Relaxed crystal structures

LiNiF3 (R-3c), relaxed in r2SCAN:
{"group": "R-3c", "cell": {"a": 5.126, "c": 13.587}, "sites": [["Li", "6a", 0, 0, 0.25], ["Ni", "6b", 0, 0, 0], ["F", "18e", 0.3594, 0, 0.25]]}

Ni3SiH (R-3c), relaxed in r2SCAN:
{"group": "R-3c", "cell": {"a": 5.02, "c": 12.161}, "sites": [["Si", "6a", 0, 0, 0.25], ["H", "6b", 0, 0, 0], ["Ni", "18e", 0.4737, 0, 0.25]]}

CaGeO3 (Imma), relaxed in r2SCAN:
{"group": "Imma", "cell": {"a": 5.269, "b": 7.403, "c": 5.312}, "sites": [["Ca", "4e", 0, 0.25, 0.4927], ["Ge", "4a", 0, 0, 0], ["O", "4e", 0, 0.25, 0.9275], ["O", "8g", 0.25, 0.0393, 0.25]]}

Ni3PH (R-3c), relaxed in r2SCAN:
{"group": "R-3c", "cell": {"a": 5.209, "c": 11.599}, "sites": [["P", "6a", 0, 0, 0.25], ["H", "6b", 0, 0, 0], ["Ni", "18e", 0.4135, 0, 0.25]]}

Li3OF (R-3c), relaxed in r2SCAN:
{"group": "R-3c", "cell": {"a": 4.974, "c": 12.696}, "sites": [["F", "6a", 0, 0, 0.25], ["O", "6b", 0, 0, 0], ["Li", "18e", 0.3756, 0, 0.25]]}

SmNiO3 (R-3c), relaxed in r2SCAN:
{"group": "R-3c", "cell": {"a": 5.414, "c": 12.638}, "sites": [["Sm", "6a", 0, 0, 0.25], ["Ni", "6b", 0, 0, 0], ["O", "18e", 0.4266, 0, 0.25]]}

DyCoO3 (R-3c), relaxed in r2SCAN:
{"group": "R-3c", "cell": {"a": 5.328, "c": 12.281}, "sites": [["Dy", "6a", 0, 0, 0.25], ["Co", "6b", 0, 0, 0], ["O", "18e", 0.415, 0, 0.25]]}

GdCoO3 (R-3c), relaxed in r2SCAN:
{"group": "R-3c", "cell": {"a": 5.366, "c": 12.52}, "sites": [["Gd", "6a", 0, 0, 0.25], ["Co", "6b", 0, 0, 0], ["O", "18e", 0.4216, 0, 0.25]]}
